Relaxed structures: In0.375Ga0.625As/In0.375Al0.625P on In0.375Ga0.625As(001)

Each layer is strained to the substrate's lattice, and an alloy is one quasirandom cell.

Bulk In0.375Al0.625P, strained in its (001) plane (In0.375Al0.625P), relaxed in r2SCAN+rVV10:
{"group": "Pm", "cell": {"a": 8.222, "b": 8.222, "c": 10.795, "beta": 90.0}, "sites": [["Al", "1a", 0.5041, 0, 0.0566], ["Al", "1b", 0.5036, 0.5, 0.5676], ["Al", "1b", 0.5043, 0.5, 0.0574], ["Al", "1b", 0.9959, 0.5, 0.0585], ["Al", "2c", 0.2541, 0.2538, 0.8181], ["Al", "2c", 0.7459, 0.2538, 0.3072], ["Al", "2c", 0.7466, 0.2538, 0.8169], ["In", "1a", 0.5046, 0, 0.5675], ["In", "1a", 0.9947, 0, 0.5675], ["In", "1a", 0.9961, 0, 0.0576], ["In", "1b", 0.9949, 0.5, 0.5678], ["In", "2c", 0.2543, 0.2544, 0.3071], ["P", "1a", 0.2496, 0, 0.4373], ["P", "1a", 0.2633, 0, 0.932], ["P", "1a", 0.7365, 0, 0.9266], ["P", "1a", 0.7495, 0, 0.4212], ["P", "1b", 0.2502, 0.5, 0.9421], ["P", "1b", 0.2627, 0.5, 0.4481], ["P", "1b", 0.7357, 0.5, 0.4318], ["P", "1b", 0.7502, 0.5, 0.937], ["P", "2c", 0.5016, 0.2634, 0.6964], ["P", "2c", 0.5125, 0.2501, 0.1743], ["P", "2c", 0.9878, 0.2635, 0.185], ["P", "2c", 0.9993, 0.2499, 0.7069]]}

A superlattice of the two layers (15 Al, 24 As, 15 Ga, 18 In and 24 P atoms), relaxed in r2SCAN:
96
Lattice="8.2222 0 0 0 8.2222 0 0 0 33.6545" pbc="T T T"
Ga 0 4.197 0.643
Ga 4.111 4.179 0.69
In 0 8.141 0.702
Ga 4.111 8.13 0.67
As 2.048 4.229 2.044
As 6.174 4.229 2.044
As 2.172 8.102 2.157
As 6.05 8.102 2.157
In 2.094 2.092 3.552
In 6.128 2.092 3.552
Ga 2.091 6.125 3.595
Ga 6.132 6.125 3.595
As 0 6.161 4.925
As 4.111 6.06 5.044
As 0 2.046 5.071
As 4.111 2.163 5.189
In 0 4.142 6.589
Ga 4.111 4.146 6.597
In 0 8.178 6.595
In 4.111 8.19 6.596
As 2.159 4.131 8.083
As 6.063 4.131 8.083
As 2.056 8.219 8.197
As 6.167 8.219 8.197
Ga 2.091 2.098 9.508
Ga 6.131 2.098 9.508
Ga 2.091 6.141 9.509
Ga 6.131 6.141 9.509
As 0 2.174 10.844
As 0 6.063 10.814
As 4.111 6.173 10.925
As 4.111 2.054 10.955
Ga 0 4.141 12.315
Ga 4.111 4.133 12.307
In 0 8.212 12.295
Ga 4.111 8.202 12.342
As 2.069 4.18 13.688
As 6.153 4.18 13.688
As 2.141 8.153 13.792
As 6.081 8.153 13.792
Ga 2.092 6.134 15.174
Ga 6.13 6.134 15.174
In 2.094 2.088 15.271
In 6.128 2.088 15.271
As 0 6.069 16.506
As 4.111 6.145 16.623
As 0 2.144 16.807
As 4.111 2.057 16.92
Al 0 4.201 18.106
Al 4.111 4.19 18.131
In 0 8.122 18.134
Al 4.111 8.129 18.128
P 2.053 4.255 19.387
P 6.169 4.255 19.387
P 2.172 8.089 19.504
P 6.05 8.089 19.504
In 2.092 2.093 20.785
In 6.13 2.093 20.785
Al 2.087 6.135 20.855
Al 6.135 6.135 20.855
P 0 6.162 22.077
P 0 2.051 22.202
P 4.111 6.048 22.192
P 4.111 2.163 22.319
In 0 4.136 23.635
Al 4.111 4.131 23.636
In 0 8.189 23.634
In 4.111 8.191 23.636
P 2.167 4.118 25.027
P 6.055 4.118 25.027
P 2.054 8.218 25.139
P 6.168 8.218 25.139
Al 2.088 2.087 26.34
Al 6.134 2.087 26.34
Al 2.088 6.137 26.328
Al 6.134 6.137 26.328
P 0 6.048 27.515
P 0 2.17 27.562
P 4.111 6.171 27.631
P 4.111 2.05 27.676
Al 0 4.136 28.924
Al 4.111 4.135 28.915
In 0 8.196 28.907
Al 4.111 8.194 28.95
P 2.069 4.196 30.186
P 6.153 4.196 30.186
P 2.149 8.136 30.3
P 6.073 8.136 30.3
Al 2.085 6.132 31.588
Al 6.138 6.132 31.588
In 2.088 2.09 31.655
In 6.134 2.09 31.655
P 0 6.08 32.82
P 4.111 6.137 32.922
P 0 2.148 33.091
P 4.111 2.058 33.19
